Relaxed structures: Al0.6875Ga0.3125Sb/Al0.875Ga0.125Sb on GaSb(001)

Each layer is strained to the substrate's lattice, and an alloy is one quasirandom cell.

A superlattice of the two layers (Al39Ga9Sb48), relaxed in r2SCAN:
96
Lattice="8.6394 0 0 0 8.6394 0 0 0 37.1875" pbc="T T T"
Al 0 0.001 0.764
Ga 4.319 0.001 0.765
Al 0 4.319 0.766
Al 4.32 4.319 0.771
Sb 2.168 0.001 2.314
Sb 6.471 0.001 2.313
Sb 2.16 4.319 2.319
Sb 6.48 4.319 2.318
Al 2.165 2.161 3.87
Al 6.475 2.161 3.87
Al 2.165 6.479 3.869
Al 6.475 6.479 3.866
Sb 0 2.157 5.418
Sb 4.32 2.167 5.43
Sb 4.322 6.473 5.425
Sb 8.637 6.483 5.413
Al -0.001 4.323 6.967
Ga 4.322 4.323 6.974
Al 4.321 8.636 6.973
Al 8.638 8.637 6.97
Sb 6.479 0 8.522
Sb 2.168 4.326 8.511
Sb 6.472 4.32 8.519
Sb 2.159 8.632 8.515
Al 2.163 2.158 10.055
Ga 6.473 2.159 10.056
Ga 2.165 6.48 10.053
Ga 6.474 6.481 10.054
Sb 4.326 2.154 11.602
Sb 8.631 2.162 11.591
Sb -0.001 6.478 11.583
Sb 4.32 6.486 11.595
Al 4.323 4.321 13.143
Al 8.636 4.322 13.137
Ga 4.322 8.638 13.138
Al 8.636 8.638 13.136
Sb 2.168 0 14.683
Sb 2.159 4.32 14.687
Sb 6.481 4.323 14.693
Sb 6.47 8.637 14.688
Al 2.165 2.161 16.238
Al 6.475 2.161 16.24
Al 2.165 6.479 16.239
Al 6.475 6.479 16.243
Sb 0.001 2.157 17.786
Sb 4.319 2.166 17.799
Sb 0.001 6.483 17.788
Sb 4.319 6.473 17.801
Al 0.001 0 19.343
Al 4.32 0 19.347
Al 0 4.319 19.336
Ga 4.319 4.319 19.344
Sb 2.159 0.001 20.897
Sb 6.481 0 20.896
Sb 2.165 4.318 20.888
Sb 6.474 4.319 20.887
Al 2.163 2.161 22.447
Al 6.477 2.162 22.444
Al 2.163 6.478 22.443
Al 6.477 6.478 22.443
Sb 4.323 2.16 24.002
Sb 8.637 2.162 23.999
Sb 0 6.478 23.994
Sb 4.32 6.479 23.997
Al 4.322 4.323 25.552
Al 8.638 4.323 25.551
Al 4.322 8.636 25.552
Al 8.638 8.636 25.552
Sb 2.162 0 27.103
Sb 2.16 4.319 27.099
Sb 6.48 4.326 27.107
Sb 6.478 8.633 27.111
Al 2.161 2.163 28.654
Al 6.479 2.163 28.657
Al 2.16 6.476 28.65
Ga 6.477 6.476 28.654
Sb 0.001 2.16 30.203
Sb 4.32 2.166 30.209
Sb 4.326 6.474 30.201
Sb 8.633 6.479 30.195
Ga 4.322 4.322 31.746
Al 8.636 4.322 31.749
Al 8.637 8.637 31.749
Al 4.323 8.638 31.752
Sb 6.48 0 33.304
Sb 2.169 4.322 33.294
Sb 6.47 4.32 33.299
Sb 2.16 8.637 33.298
Al 2.164 2.159 34.848
Al 6.475 2.159 34.853
Al 2.165 6.48 34.852
Al 6.475 6.48 34.853
Sb 0.001 2.162 36.399
Sb 4.319 2.155 36.409
Sb 0.001 6.478 36.401
Sb 4.319 6.485 36.411
